Relaxed crystal structures

BiTeI (Pnma), relaxed in r2SCAN+D4:
{"group": "Pnma", "cell": {"a": 9.143, "b": 4.371, "c": 11.363}, "sites": [["Bi", "4c", 0.1177, 0.25, 0.1343], ["Te", "4c", 0.8177, 0.25, 0.045], ["I", "4c", 0.5236, 0.25, 0.8173]]}

IrBi4TeI (C2/m), relaxed in r2SCAN+D4:
{"group": "I2/m", "cell": {"a": 11.546, "b": 6.679, "c": 12.467, "beta": 93.11}, "sites": [["Ir", "4g", 0, 0.2113, 0], ["Bi", "4i", 0.0997, 0, 0.1792], ["Bi", "4i", 0.8093, 0, 0.0748], ["Bi", "4i", 0.678, 0, 0.5644], ["Bi", "4i", 0.4412, 0, 0.6603], ["Te", "4i", 0.3481, 0, 0.1244], ["I", "4i", 0.878, 0, 0.3434]]}
